Relaxed structures: amorphous SiO2/HfO2 with an oxide layer of 75% Pb and 25% Nb

Each slab has the added oxide between SiO2 below and HfO2 above. Learned potentials melted, quenched and relaxed it. DFT then relaxed only its middle, for up to 12 steps.

A slab (Hf24Nb2O107Pb6Si24), relaxed in r2SCAN:
163
Lattice="10.5 0 0 0 10.5 0 0 0 30" pbc="T T F"
O 7.506 3.908 5.316
O 5.923 6.235 5.506
O 10.264 2.8 5.594
Si 8.931 3.667 6.103
O 4.933 3.802 6.149
Si 6.281 4.722 6.077
O 3.517 6.931 6.135
O 5.306 8.948 6.148
O 1.143 0.468 6.224
O 2.437 2.69 6.23
O 4.754 1.205 6.442
O 9.44 5.187 6.412
Si 5.055 7.336 6.372
Si 0.943 2.064 6.509
O 1.452 8.335 6.63
Si 3.985 2.627 6.779
O 1.377 5.684 6.955
Si 2.263 7.018 7.138
Si 4.836 10.209 7.106
Si 1.723 9.815 7.209
O 8.547 2.899 7.485
O 3.308 9.922 7.534
O 6.855 5.044 7.567
Si 10.419 5.594 7.634
O 5.298 7.05 7.959
O 0.447 2.175 8.079
O 3.798 2.827 8.383
O 10.167 6.987 8.41
O 5.816 10.239 8.412
Si 6.586 6.3 8.551
O 7.691 7.498 8.616
O 1.031 9.946 8.63
Si 9.658 3 8.664
O 2.628 7.058 8.719
O 10.247 4.505 8.816
Si 9.055 7.435 9.5
O 9.456 8.943 9.91
Si 5.129 10.197 9.92
O 9.145 2.333 10.015
Si 3.836 2.596 9.968
O 6.376 5.598 9.965
O 4.122 8.937 10.031
Si 2.925 7.84 10.135
Si 0.443 9.543 10.052
O 4.314 1.069 10.193
O 2.351 2.829 10.592
O 4.818 3.641 10.739
O 1.545 8.53 10.681
O 8.932 6.571 10.831
O 0.156 0.3 11.002
O 6.274 10.097 11.079
Si 5.964 4.682 11.207
Si 9.629 1.511 11.324
O 3.376 6.804 11.302
O 7.167 3.872 11.932
O 8.237 1.053 12.023
Si 1.768 2.667 12.097
O 0.175 2.435 12.151
O 5.561 5.804 12.313
Si 6.758 0.451 12.382
Si 4.288 6.759 12.653
Pb 8.281 7.473 12.693
O 2.741 1.539 12.795
O 5.536 1.488 12.788
O 1.902 4.028 12.984
O 4.717 8.166 13.248
Si 7.777 4.067 13.436
O 8.621 5.462 13.514
Si 4.151 1.692 13.635
O 3.515 5.887 13.821
O 7.041 10.131 13.76
O 8.761 2.936 13.984
O 4.073 3.232 14.18
Si 2.943 4.395 14.168
O 6.565 4.21 14.541
O 10.09 0.084 14.941
O 4.078 0.667 14.889
O 10.13 7.561 14.986
Pb 5.511 9.094 15.072
Pb 10.147 5.132 15.179
Pb 8.179 1.255 15.326
O 6.634 6.936 15.444
O 2.222 4.6 15.599
Nb 10.126 9.077 16.006
Nb 6.602 5.29 16.102
Pb 2.261 1.136 16.195
Pb 3.193 6.553 16.329
O 8.343 4.62 16.614
O 8.367 9.401 16.635
O 1.458 9.496 16.626
O 4.829 4.902 16.682
O 10.185 8.289 18.215
O 3.169 0.377 18.33
O 6.673 5.632 18.332
O 10.137 0.271 18.446
O 10.199 3.049 18.354
O 3.08 3.105 18.386
O 6.603 3.143 18.382
O 10.229 5.544 18.43
O 2.958 5.636 18.428
O 3.215 8.343 18.45
O 6.51 8.337 18.434
O 6.564 0.323 18.471
Hf 4.854 4.23 18.699
Hf 8.448 4.259 18.671
Hf 1.387 9.477 18.724
Hf 8.291 9.516 18.673
Hf 1.354 4.221 18.848
Hf 4.893 9.5 18.888
Hf 10.116 1.632 19.923
Hf 3.119 1.679 19.948
Hf 6.642 1.71 19.926
Hf 6.633 6.914 19.916
Hf 10.126 6.912 19.891
Hf 3.124 6.943 19.988
O 8.401 2.78 20.119
O 8.399 8.024 20.079
O 4.858 2.769 20.169
O 1.353 8.018 20.159
O 1.37 2.783 20.257
O 4.864 5.507 20.31
O 8.38 5.511 20.34
O 4.883 8.045 20.315
O 1.433 0.257 20.365
O 4.817 0.266 20.432
O 8.364 0.274 20.379
O 1.38 5.496 20.433
O 3.124 1.406 22.073
O 6.625 1.41 22.073
O 10.125 1.405 22.074
O 3.123 6.654 22.057
O 6.621 6.658 22.056
O 10.127 6.654 22.06
O 3.124 4.124 22.258
O 6.626 4.129 22.26
O 10.128 4.124 22.256
O 3.123 9.379 22.264
O 6.625 9.383 22.267
O 10.123 9.379 22.264
Hf 1.376 5.241 22.539
Hf 4.874 5.24 22.538
Hf 8.378 5.24 22.536
Hf 1.374 10.493 22.556
Hf 4.874 10.493 22.555
Hf 8.375 10.494 22.557
Hf 3.123 7.9 23.646
Hf 6.624 7.901 23.646
Hf 10.124 7.902 23.647
Hf 3.125 2.656 23.655
Hf 6.626 2.658 23.655
Hf 10.127 2.658 23.654
O 1.378 1.359 24.032
O 4.876 1.358 24.03
O 8.376 1.361 24.032
O 1.377 6.604 24.016
O 4.873 6.603 24.014
O 8.373 6.606 24.01
O 1.375 3.803 24.073
O 4.874 3.801 24.071
O 8.378 3.803 24.07
O 1.372 9.046 24.077
O 4.872 9.044 24.075
O 8.375 9.046 24.079

A slab (Hf24Nb2O107Pb6Si24), relaxed in r2SCAN:
163
Lattice="10.5 0 0 0 10.5 0 0 0 30" pbc="T T F"
O 0.204 5.249 5.377
O 2.096 7.242 5.511
O 9.776 2.42 5.632
O 10 7.893 5.733
O 7.37 8.236 5.715
O 7.091 1.838 5.778
O 4.869 7.239 5.846
O 8.949 10.359 5.841
Si 0.604 6.722 5.998
Si 10.411 3.842 6.214
Si 8.625 1.405 6.264
Si 8.78 8.806 6.314
O 4.255 3.054 6.382
Si 3.409 7.758 6.355
O 3.461 9.398 6.38
Si 6.324 7.329 6.568
Si 5.748 2.313 6.665
O 1.421 3.504 6.797
O 7.015 5.874 6.757
O 9.135 4.276 7.127
O 5.224 0.851 7.186
Si 2.862 2.906 7.304
Si 3.783 0.12 7.411
O 2.651 1.291 7.373
O 6.499 3.457 7.537
Si 7.624 4.631 7.581
O 0.657 6.54 7.615
O 3.221 7.095 7.833
O 8.755 1.414 7.907
O 6.136 8.044 8.032
O 8.639 8.682 7.963
Si 1.826 6.92 8.657
O 3.176 3.6 8.762
Si 7.291 8.768 8.922
O 3.758 9.966 8.872
O 7.843 4.937 9.145
O 7.026 10.352 9.17
Si 8.152 1.032 9.366
O 1.582 8.36 9.366
O 2.014 5.777 9.771
O 7.496 2.376 10.041
Si 2.611 9.534 9.984
Si 2.567 4.277 10.071
O 9.391 0.443 10.216
O 1.58 0.267 10.312
O 7.645 7.999 10.289
Si 7.857 3.927 10.44
O 1.35 3.462 10.704
O 9.353 3.87 11.023
O 3.788 4.265 11.096
Si 0.192 0.338 11.186
O 3.305 8.914 11.277
O 6.92 4.566 11.606
Pb 0.112 7.215 11.605
Si 0.158 3.304 11.778
Si 7.43 8.014 11.902
O 0.121 1.712 12.097
O 0.137 9.516 12.121
O 6.087 7.081 12.172
O 7.25 9.555 12.351
Si 4.014 3.803 12.624
O 4.749 2.362 12.685
O 8.62 7.292 12.719
Si 6.333 5.556 12.762
O 0.277 4.28 13.077
O 1.824 6.454 13.082
O 4.873 5.032 13.213
Pb 3.701 8.151 13.218
O 2.684 3.851 13.517
Si 1.568 5.02 13.843
Si 7.416 9.985 13.94
Si 4.913 1.399 14.01
O 6.358 0.713 14.088
O 3.688 0.342 14.207
O 7.03 5.594 14.19
O 8.821 0.111 14.412
Pb 0.32 9.723 14.511
O 7.041 8.626 14.746
O 1.205 1.58 15.028
Pb 8.865 2.827 15.136
Nb 8.168 6.968 15.205
O 4.643 2.357 15.292
O 1.457 5.203 15.424
O 9.175 5.266 15.382
O 9.711 7.9 15.45
Nb 2.788 1.426 15.804
Pb 5.602 4.443 16.351
O 7.362 3.171 16.824
Hf 10.473 4.98 16.82
O 7.382 6.793 16.848
O 10.197 3.129 16.928
O 2.615 10.438 16.936
O 2.899 2.82 17.086
Pb 7.491 10.03 17.724
O 9.206 5.515 18.384
O 6.098 1.484 18.602
O 1.181 5.04 18.629
O 3.694 5.074 18.66
O 1.038 8.25 18.704
O 3.525 8.338 18.697
O 6.212 8.32 18.682
Hf 7.537 2.887 18.817
O 6.497 4.859 18.781
Hf 2.175 9.968 18.819
O 1.396 1.451 18.909
Hf 2.363 3.333 18.895
O 8.78 1.147 19.011
Hf 7.599 6.78 18.972
O 8.756 8.572 18.953
Hf 2.513 6.689 19.186
O 3.86 3.018 20.148
O 9.075 3.343 20.145
O 3.692 10.398 20.066
Hf 10.324 1.598 20.171
Hf 5.056 4.905 20.212
Hf 10.16 5.016 20.186
Hf 10.198 8.271 20.228
Hf 4.989 8.485 20.191
Hf 5.106 1.343 20.293
O 1.053 3.311 20.65
O 8.982 6.623 20.603
O 3.826 6.672 20.633
O 0.672 10.136 20.568
O 6.351 3.12 20.69
O 1.072 6.652 20.699
O 6.301 6.671 20.66
O 6.205 10.147 20.77
O 5.113 1.427 22.359
O 10.364 1.429 22.358
O 5.113 4.928 22.361
O 10.364 4.927 22.355
O 5.113 8.427 22.357
O 10.363 8.433 22.357
O 2.391 8.433 22.549
O 2.392 1.432 22.552
O 7.642 1.425 22.558
O 2.392 4.931 22.554
O 7.64 4.924 22.554
O 7.641 8.429 22.556
Hf 1.278 3.181 22.84
Hf 6.526 3.175 22.844
Hf 1.277 6.682 22.838
Hf 6.527 6.676 22.843
Hf 1.274 10.182 22.838
Hf 6.527 10.177 22.843
Hf 3.861 1.429 23.944
Hf 9.114 1.426 23.946
Hf 3.863 4.929 23.945
Hf 9.114 4.926 23.941
Hf 3.861 8.43 23.941
Hf 9.114 8.429 23.944
O 5.158 3.177 24.317
O 10.409 3.18 24.314
O 5.16 6.681 24.317
O 10.41 6.681 24.311
O 5.152 10.177 24.311
O 10.405 10.182 24.313
O 2.716 3.181 24.369
O 7.967 3.178 24.371
O 2.717 6.682 24.365
O 7.969 6.676 24.366
O 2.71 10.181 24.368
O 7.962 10.178 24.376

A slab (Hf24Nb2O107Pb6Si24), relaxed in r2SCAN:
163
Lattice="10.5 0 0 0 10.5 0 0 0 30" pbc="T T F"
O 5.003 0.852 5.445
O 7.592 0.254 5.455
O 8.409 8.034 5.46
O 2.281 0.068 5.731
O 10.147 10.115 5.681
O 7.334 5.437 5.832
O 4.732 4.597 5.895
O 6.743 2.852 6
Si 8.635 9.6 5.982
Si 6.46 1.243 6.115
Si 3.574 0.929 6.243
O 3.147 2.494 6.198
O 2.041 4.934 6.168
O 9.927 5.965 6.265
Si 8.407 6.592 6.29
Si 6.264 4.363 6.45
Si 3.355 4.049 6.583
Si 0.918 10.482 6.629
Si 0.693 5.272 7.036
O 0.814 1.424 7.352
O 8.428 9.501 7.592
O 3.861 0.274 7.719
O 6.341 0.931 7.708
O 0.218 3.897 7.701
O 7.872 6.981 7.783
O 0.94 9.397 7.833
O 5.873 8.886 7.898
O 6.105 4.55 8.082
O 3.555 4.084 8.209
O 1.153 6.205 8.264
Si 7.405 8.448 8.287
Si 0.314 2.493 8.442
Si 5.293 10.36 8.36
O 9.287 2.164 8.835
Si 4.897 4.13 9.122
Si 0.308 9.483 9.368
O 9.534 10.405 9.577
O 1.273 2.519 9.73
O 10.421 7.954 9.735
Si 0.733 6.583 9.756
O 5.481 2.839 9.932
O 7.424 8.656 9.909
O 5.215 10.214 9.977
O 4.786 5.361 10.185
Si 8.968 1.377 10.258
O 7.336 0.791 10.477
O 10.242 5.514 10.496
O 2.113 6.618 10.633
O 1.333 9.921 10.583
Si 6.618 9.809 10.711
O 8.16 2.852 10.903
Si 6.631 2.369 11.026
Si 1.478 2.859 11.291
O 2.556 4.054 11.372
O 9.923 1.075 11.603
Si 5.118 5.953 11.632
O 5.495 7.512 11.643
Si 0.846 0.271 11.884
Si 2.393 5.598 11.863
O 0.152 3.452 12.046
Si 10.244 5 12.03
O 1.923 1.517 12.056
O 6.347 5.145 12.332
O 6.614 9.62 12.302
O 5.961 2.179 12.434
O 3.793 5.875 12.594
O 1.04 5.726 12.786
O 8.959 5.372 12.889
Si 6.057 8.262 13.006
O 0.683 10.072 13.324
Si 7.458 5.682 13.412
O 7.341 7.318 13.498
O 5.041 8.351 14.194
Pb 5.677 3.088 14.4
Pb 10.412 7.911 14.376
Pb 10.276 1.452 14.474
O 7.201 4.996 14.82
O 7.557 2.04 15.056
O 1.828 7.326 15.299
O 2.015 1.55 15.419
O 7.337 9.682 15.422
Pb 3.398 9.036 15.57
O 1.158 4.292 15.983
Nb 7.453 0.76 16.347
O 9.375 7.201 16.287
Pb 6.99 7.676 16.252
O 9.541 0.459 16.373
Pb 9.234 4.882 16.555
Nb 1.984 2.748 16.728
O 3.549 4.119 16.73
Hf 2.36 5.955 16.661
O 4.05 7.232 16.805
O 5.632 0.925 16.943
O 0.66 2.138 17.968
O 0.805 6.166 17.957
O 8.13 1.617 18.122
O 0.596 9.261 18.243
O 3.19 2.147 18.308
O 8.515 9.222 18.328
Hf 9.877 0.419 18.438
O 8.486 6.01 18.363
O 5.815 9.136 18.364
Hf 9.856 7.593 18.51
O 3.352 9.351 18.489
Hf 4.38 4.029 18.636
O 3.165 5.794 18.625
Hf 4.708 0.472 18.741
O 5.727 5.511 18.74
Hf 4.549 7.52 18.829
O 5.672 2.615 19.077
Hf 7.376 2.109 19.948
Hf 7.339 5.843 19.949
Hf 7.224 9.197 19.929
Hf 1.904 9.306 19.908
O 0.77 0.565 20.026
Hf 1.853 2.274 19.969
O 0.834 4.003 20.005
Hf 1.702 5.769 20.002
O 0.705 7.536 20.126
O 6.102 0.406 20.173
O 6.071 7.504 20.228
O 8.658 0.462 20.361
O 3.313 0.563 20.404
O 3.394 3.916 20.39
O 8.117 3.971 20.365
O 8.607 7.529 20.37
O 3.269 7.578 20.414
O 2.149 2.249 22.057
O 7.397 2.252 22.068
O 2.146 5.753 22.061
O 7.393 5.755 22.074
O 2.144 9.244 22.057
O 7.392 9.248 22.07
O 4.677 2.248 22.258
O 9.925 2.25 22.262
O 4.676 5.748 22.255
O 9.922 5.75 22.262
O 4.673 9.246 22.264
O 9.92 9.245 22.266
Hf 3.564 0.497 22.541
Hf 3.562 3.997 22.54
Hf 3.559 7.496 22.543
Hf 8.812 0.498 22.552
Hf 8.81 3.998 22.555
Hf 8.806 7.498 22.557
Hf 0.902 2.246 23.646
Hf 0.897 5.747 23.648
Hf 0.9 9.244 23.647
Hf 6.147 2.247 23.652
Hf 6.141 5.747 23.655
Hf 6.146 9.246 23.655
O 2.195 0.494 24.011
O 7.442 0.499 24.023
O 2.195 3.993 24.014
O 7.442 3.995 24.029
O 2.195 7.5 24.021
O 7.442 7.502 24.035
O 5 0.498 24.074
O 10.255 0.498 24.075
O 4.999 4 24.072
O 10.254 4 24.076
O 4.998 7.494 24.074
O 10.253 7.495 24.079

A slab (Hf24Nb2O107Pb6Si24), relaxed in r2SCAN:
163
Lattice="10.5 0 0 0 10.5 0 0 0 30" pbc="T T F"
O 1.678 7.81 5.315
O 2.26 10.498 5.547
O 1.025 2.388 5.757
O 1.518 5.007 5.812
O 9.948 6.637 5.78
O 4.038 8.484 5.967
O 7.526 5.428 6.086
Si 1.042 6.544 6.096
Si 2.509 8.99 6.073
Si 2.102 1.363 6.423
O 3.497 2.172 6.412
O 5.216 6.1 6.447
O 5.747 3.474 6.487
Si 0.705 3.779 6.532
O 9.637 4.157 6.505
O 5.687 0.768 6.572
Si 9.001 5.64 6.634
Si 6.244 4.941 6.933
Si 4.978 2.168 7.027
Si 4.938 7.596 6.975
O 6.199 8.6 7.247
O 2.074 9.091 7.625
O 1.365 6.654 7.695
Si 6.011 10.142 7.714
O 1.629 1.094 7.971
O 0.963 3.523 8.134
O 8.922 6.267 8.126
O 4.189 7.248 8.343
O 7.383 0.137 8.382
O 9.574 1.588 8.431
O 6.573 4.87 8.54
Si 1.471 7.997 8.621
O 4.911 2.234 8.67
O 4.709 10.22 8.739
Si 0.591 2.062 8.774
O 10.448 8.305 9.048
Si 8.236 1.189 9.25
Si 9.499 7.045 9.401
O 7.494 2.587 9.504
Si 4.633 1.008 9.729
Si 6.932 4.03 9.89
Si 3.88 7.268 9.945
O 2.338 7.833 9.966
O 10.332 5.884 10.224
O 0.628 2.127 10.37
O 3.789 5.695 10.387
O 8.408 7.66 10.443
O 8.645 0.439 10.597
O 3.292 1.191 10.615
O 5.817 0.771 10.821
O 5.641 3.87 10.848
O 8.067 4.734 10.83
O 4.808 8.001 11.011
Si 9.489 5.195 11.428
Si 4.583 4.878 11.543
Si 0.401 2.432 11.928
O 10.314 3.962 12.106
Si 8.579 7.833 12.061
Si 8.762 0.334 12.183
Si 3.049 1.236 12.239
Si 5.792 0.589 12.437
O 3.48 4.187 12.478
O 9.359 6.431 12.522
O 9.22 9.289 12.47
O 1.851 2.266 12.584
O 5.345 5.872 12.568
O 9.889 1.398 12.656
O 2.524 10.298 12.736
O 7.209 7.813 12.836
O 7.354 0.807 12.889
O 4.537 1.587 12.904
Pb 1.888 5.908 12.883
Nb 5.316 7.746 13.038
O 5.347 9.694 13.055
O 3.251 7.844 13.434
Si 2.457 9.199 13.924
O 1.001 8.752 14.392
Pb 4.136 3.74 14.691
O 2.419 5.244 14.91
O 5.47 7.486 14.89
O 2.64 2.165 15.146
O 3.242 9.782 15.269
Pb 3.114 6.886 16.15
Pb 6.766 8.757 16.192
Nb 3.008 0.862 16.342
Pb 9.843 5.635 16.267
Pb 10.394 9.302 16.297
O 4.663 1.579 16.808
O 8.209 7.108 16.772
O 0.951 7.178 16.838
O 1.168 0.762 16.975
O 6.206 8.231 18.428
O 3.174 0.272 18.475
O 2.764 2.775 18.571
O 9.787 2.912 18.557
O 6.468 2.96 18.624
O 2.918 5.65 18.619
O 9.821 5.642 18.552
O 9.685 0.402 18.695
O 6.466 0.452 18.661
O 6.295 5.749 18.715
O 2.889 8.128 18.667
O 9.867 8.169 18.697
Hf 0.963 1.719 18.858
Hf 4.71 1.751 18.867
Hf 8.055 6.994 18.863
Hf 1.117 7.051 18.985
Hf 8.09 1.759 19.097
Hf 4.593 6.964 19.113
Hf 2.812 4.247 20.103
Hf 2.9 9.613 20.123
Hf 6.329 9.616 20.149
Hf 6.37 4.337 20.16
Hf 9.843 4.33 20.154
Hf 9.821 9.561 20.18
O 4.596 3.245 20.3
O 8.01 8.462 20.301
O 1.047 3.207 20.366
O 1.134 8.505 20.416
O 1.159 0.501 20.487
O 8.131 3.194 20.517
O 4.636 8.445 20.472
O 4.627 0.503 20.589
O 1.073 5.727 20.568
O 8.142 5.733 20.562
O 8.078 0.475 20.676
O 4.585 5.72 20.664
O 2.854 4.587 22.288
O 6.357 4.587 22.289
O 9.857 4.588 22.291
O 2.856 9.837 22.276
O 6.354 9.839 22.277
O 9.857 9.842 22.275
O 2.855 1.863 22.471
O 6.356 1.863 22.475
O 9.856 1.868 22.473
O 2.856 7.111 22.482
O 6.357 7.111 22.481
O 9.857 7.114 22.471
Hf 1.105 0.748 22.759
Hf 4.604 0.747 22.757
Hf 8.106 0.75 22.758
Hf 1.105 5.996 22.771
Hf 4.606 5.997 22.773
Hf 8.107 5.996 22.773
Hf 2.856 3.329 23.867
Hf 6.356 3.329 23.869
Hf 9.856 3.33 23.871
Hf 2.856 8.585 23.864
Hf 6.357 8.586 23.863
Hf 9.857 8.584 23.858
O 1.107 4.622 24.244
O 4.604 4.622 24.242
O 8.105 4.622 24.245
O 1.105 9.875 24.229
O 4.604 9.876 24.23
O 8.102 9.875 24.227
O 1.106 2.18 24.289
O 4.604 2.18 24.287
O 8.106 2.18 24.291
O 1.101 7.435 24.293
O 4.606 7.435 24.296
O 8.11 7.436 24.293

A slab (Hf24Nb2O107Pb6Si24), relaxed in r2SCAN:
163
Lattice="10.5 0 0 0 10.5 0 0 0 30" pbc="T T F"
O 0.426 2.668 5.319
O 3.056 2.138 5.441
O 5.72 2.302 5.383
O 8.345 2.953 5.471
O 6.562 4.777 5.949
Si 6.883 3.196 6.079
Si 4.426 1.811 6.232
Si 9.728 3.36 6.179
Si 1.737 2.535 6.274
O 10.031 4.957 6.304
O 4.343 6.039 6.274
O 3.531 8.483 6.352
O 1.696 6.511 6.452
O 4.562 0.267 6.608
Si 3.181 6.99 6.854
O 1.871 3.975 7.043
Si 5.746 5.693 6.998
Si 0.891 5.282 7.144
O 1.403 1.349 7.351
O 6.633 6.939 7.486
Si 4.098 9.515 7.475
O 4.299 2.592 7.655
O 6.863 2.815 7.673
O 9.836 2.84 7.733
O 9.449 0.381 8.208
Si 0.095 1.511 8.306
O 5.412 4.876 8.359
O 5.341 8.984 8.364
Si 5.512 3.273 8.474
O 3.284 7.019 8.488
O 7.892 8.933 8.536
O 2.936 9.624 8.626
O 0.522 5.616 8.683
Si 6.588 8.017 8.69
Si 8.546 10.14 9.328
O 1.147 8.254 9.426
Si 2.762 8.251 9.442
O 8.733 5.802 9.75
O 0.571 1.518 9.854
O 5.214 2.828 9.978
O 7.44 0.556 10.09
O 6.53 7.188 10.081
Si 10.307 5.756 10.155
O 9.372 9.364 10.475
Si 0.292 8.668 10.725
Si 7.478 6.038 10.758
Pb 2.463 3.619 10.857
O 3.472 8.22 10.89
O 6.788 4.594 11.038
O 0.206 4.599 11.202
O 0.069 7.104 11.21
Si 0.835 0.991 11.44
Si 5.716 3.442 11.406
O 5.307 10.099 11.361
Si 6.632 0.516 11.516
O 1.085 9.836 11.525
O 2.163 1.774 11.868
O 6.453 2.1 12.011
Si 4.472 8.838 12.044
O 8.079 6.507 12.163
O 10.043 1.363 12.299
O 4.508 4.01 12.277
O 5.45 7.686 12.617
O 7.52 10.458 12.738
Pb 9.8 5.612 13.325
O 3.627 9.412 13.3
Pb 7.392 8.209 13.594
Pb 8.503 1.724 13.682
Pb 5.015 5.482 14.171
O 7.733 5.827 14.764
Si 4.019 9.866 14.818
O 4.119 0.981 14.887
O 2.807 6.257 14.903
O 1.008 4.134 15.123
O 5.523 9.184 15.168
O 3.648 3.865 15.599
Si 2.408 4.9 15.616
O 2.971 9.417 15.927
O 7.832 0.395 16.28
O 5.993 2.787 16.294
Si 7.635 6.176 16.346
O 7.634 7.854 16.425
Hf 4.127 2.06 16.512
O 9.426 2.601 16.506
Nb 6.689 9.527 16.716
Pb 1.687 7.967 16.758
O 1.885 2.142 16.941
Nb 0.578 3.362 16.868
O 6.161 5.719 16.947
O 8.909 5.518 17.124
O 5.258 0.247 17.212
Hf 7.561 2.313 17.235
O 1.841 5.067 17.171
O 3.181 7.195 18.544
O 4.184 1.994 18.658
O 6.706 9.203 18.651
O 0.199 3.861 18.779
O 7.417 3.895 18.779
O 0.817 9.434 18.825
O 7.145 1.344 18.89
Hf 5.799 5.419 18.928
O 3.913 4.599 18.988
O 0.305 6.594 18.975
O 7.444 6.609 19.047
Hf 9.107 5.48 19.204
Hf 2.099 5.596 19.239
O 3.47 9.908 19.209
Hf 5.381 0.318 19.298
Si 1.925 10.333 19.589
O 1.686 1.392 19.931
O 5.352 6.917 20.268
Hf 3.985 3.067 20.357
Hf 0.177 8.095 20.447
Hf 3.732 8.074 20.358
Hf 7.337 8.139 20.402
O 9.134 1.655 20.537
Hf 0.219 2.712 20.516
Hf 7.387 2.654 20.493
O 9.073 6.872 20.749
O 5.515 1.678 20.819
O 2.076 4.054 20.804
O 5.689 4.199 20.789
O 2.085 6.907 20.811
O 8.999 9.327 20.829
O 9.07 4.175 20.869
O 5.532 9.41 20.888
O 1.92 9.472 20.994
O 0.294 8.273 22.546
O 3.796 8.274 22.547
O 7.3 8.268 22.549
O 0.294 3.021 22.557
O 3.797 3.021 22.554
O 7.304 3.019 22.557
O 0.294 0.3 22.741
O 3.798 0.299 22.743
O 7.297 0.296 22.738
O 0.292 5.547 22.749
O 7.297 5.545 22.749
O 3.794 5.546 22.75
Hf 2.042 4.432 23.04
Hf 5.545 4.434 23.041
Hf 9.044 4.428 23.044
Hf 2.044 9.685 23.027
Hf 5.546 9.682 23.03
Hf 9.046 9.679 23.027
Hf 0.294 1.764 24.136
Hf 3.797 1.768 24.136
Hf 7.298 1.761 24.136
Hf 0.293 7.02 24.133
Hf 3.793 7.021 24.133
Hf 7.295 7.019 24.136
O 2.047 3.059 24.511
O 5.544 3.06 24.51
O 9.046 3.056 24.519
O 2.042 8.313 24.499
O 5.541 8.314 24.505
O 9.045 8.311 24.505
O 2.045 0.618 24.555
O 5.55 0.618 24.559
O 9.044 0.613 24.557
O 2.042 5.871 24.563
O 5.545 5.874 24.563
O 9.043 5.87 24.566

A slab (Hf24Nb2O107Pb6Si24), relaxed in r2SCAN:
163
Lattice="10.5 0 0 0 10.5 0 0 0 29" pbc="T T F"
O 8.34 2.939 5.029
O 9.342 5.638 5.268
O 2.795 9.296 5.459
O 4.373 0.968 5.617
O 0.444 3.66 5.627
O 0.24 7.899 5.593
Si 9.357 4.074 5.715
O 2.63 5.498 5.733
O 7.881 7.636 5.989
O 5.598 9.187 6.039
Si 9.432 7.019 6.136
O 2.979 3.093 6.234
O 5.832 3.13 6.157
Si 4.148 9.952 6.165
O 5.072 6.774 6.327
Si 1.552 8.604 6.332
Si 7.42 2.819 6.437
Si 1.805 4.212 6.359
Si 4.413 2.364 6.465
Si 6.339 7.835 6.604
Si 3.541 6.37 6.782
O 8.438 3.956 7.113
O 2.469 7.542 7.197
O 0.802 9.751 7.196
O 7.462 1.465 7.37
O 9.897 6.681 7.676
O 1.189 4.68 7.816
O 3.784 10.035 7.757
O 4.423 2.023 8.054
O 3.766 5.393 8.056
O 6.7 7.83 8.181
Si 0.62 0.262 8.435
O 9.77 1.144 8.421
O 1.883 1.278 8.435
Si 3.447 0.871 8.618
Si 0.252 5.694 8.677
Si 8.202 1.289 8.825
O 1.141 6.937 9.362
O 7.794 2.611 9.675
Si 3.873 5.317 9.703
Si 6.108 7.426 9.66
O 0.952 9.782 9.676
O 7.858 0.006 9.757
O 9.73 5.255 9.862
O 4.665 6.745 9.888
O 3.919 0.413 10.089
Si 0.88 8.252 10.236
O 7.276 6.448 10.275
O 4.953 4.277 10.38
O 2.5 4.969 10.438
O 5.764 8.848 10.363
O 9.837 8.229 10.703
Si 8.552 5.672 10.94
Si 4.893 10.038 11.031
Si 7.699 2.811 11.293
Pb 1.598 3.036 11.252
Si 7.634 0.086 11.388
O 1.887 8.242 11.502
O 6.082 0.379 11.711
O 8.342 4.231 11.651
Si 4.805 3.518 11.825
O 8.422 1.447 11.867
O 3.587 2.505 11.903
O 6.268 2.844 11.995
Si 9.236 8.16 12.191
O 8.007 9.23 12.176
O 8.865 6.579 12.275
O 3.993 9.553 12.273
Si 2.474 9.156 12.698
O 1.562 10.436 13.122
O 4.752 4.489 13.162
O 10.197 8.56 13.388
O 1.033 3.209 13.537
Pb 4.865 7.334 14.019
O 2.768 8.303 14.041
O 9.16 0.448 14.476
Nb 0.236 10.136 14.572
Si 4.271 4.457 14.733
O 3.431 5.821 14.931
Pb 1.193 6.666 14.885
O 3.345 3.162 15.085
Pb 7.304 2.928 15.308
Nb 1.444 3.028 15.269
Pb 3.982 0.008 15.472
Pb 7.471 9.637 15.601
O 0.892 1.221 15.706
O 5.59 4.501 15.69
O 6.058 1.087 15.805
O 5.253 8.586 15.835
O 0.367 8.778 15.85
O 0.49 4.527 15.851
O 1.696 2.978 17.532
O 6.966 3.058 17.537
O 1.583 6.623 17.481
O 6.828 6.572 17.582
O 9.664 3.021 17.703
O 4.341 6.504 17.729
O 9.613 6.555 17.708
O 6.802 9.978 17.733
O 9.509 10.14 17.668
O 4.276 10.236 17.685
O 4.453 3.021 17.773
O 1.571 10.075 17.768
Hf 0.371 4.838 17.936
Hf 5.629 4.824 17.93
Hf 0.432 1.291 18.031
Hf 5.698 1.344 18.021
Hf 5.599 8.195 17.968
Hf 0.395 8.341 17.974
Hf 3.031 3.058 19.198
Hf 8.302 3.067 19.196
Hf 8.214 6.546 19.17
Hf 2.956 6.551 19.175
Hf 8.241 10.028 19.24
O 1.85 4.809 19.331
Hf 2.964 10.081 19.252
O 7.138 1.335 19.424
O 7.098 4.783 19.364
O 1.844 8.268 19.439
O 7.094 8.256 19.446
O 1.855 1.36 19.496
O 4.381 4.803 19.642
O 9.629 4.789 19.631
O 4.364 8.347 19.605
O 9.631 8.352 19.627
O 4.4 1.298 19.683
O 9.658 1.3 19.669
O 3.239 3.063 21.333
O 8.491 3.062 21.323
O 3.241 6.562 21.334
O 8.492 6.562 21.323
O 3.239 10.064 21.334
O 8.49 10.063 21.324
O 0.518 3.059 21.524
O 5.765 3.058 21.529
O 0.519 6.56 21.522
O 5.766 6.557 21.527
O 0.517 10.058 21.525
O 5.765 10.058 21.529
Hf 4.652 1.309 21.82
Hf 9.904 1.309 21.808
Hf 4.652 4.808 21.82
Hf 9.904 4.809 21.808
Hf 4.654 8.308 21.819
Hf 9.905 8.308 21.808
Hf 1.987 3.058 22.916
Hf 7.241 3.057 22.91
Hf 1.987 6.558 22.916
Hf 7.241 6.557 22.909
Hf 1.987 10.057 22.916
Hf 7.241 10.057 22.91
O 0.841 1.308 23.336
O 3.282 1.311 23.293
O 6.095 1.307 23.341
O 8.534 1.311 23.28
O 0.84 4.809 23.338
O 3.281 4.808 23.292
O 6.094 4.808 23.341
O 8.534 4.81 23.279
O 0.84 8.307 23.338
O 3.282 8.31 23.29
O 6.094 8.307 23.341
O 8.533 8.31 23.278
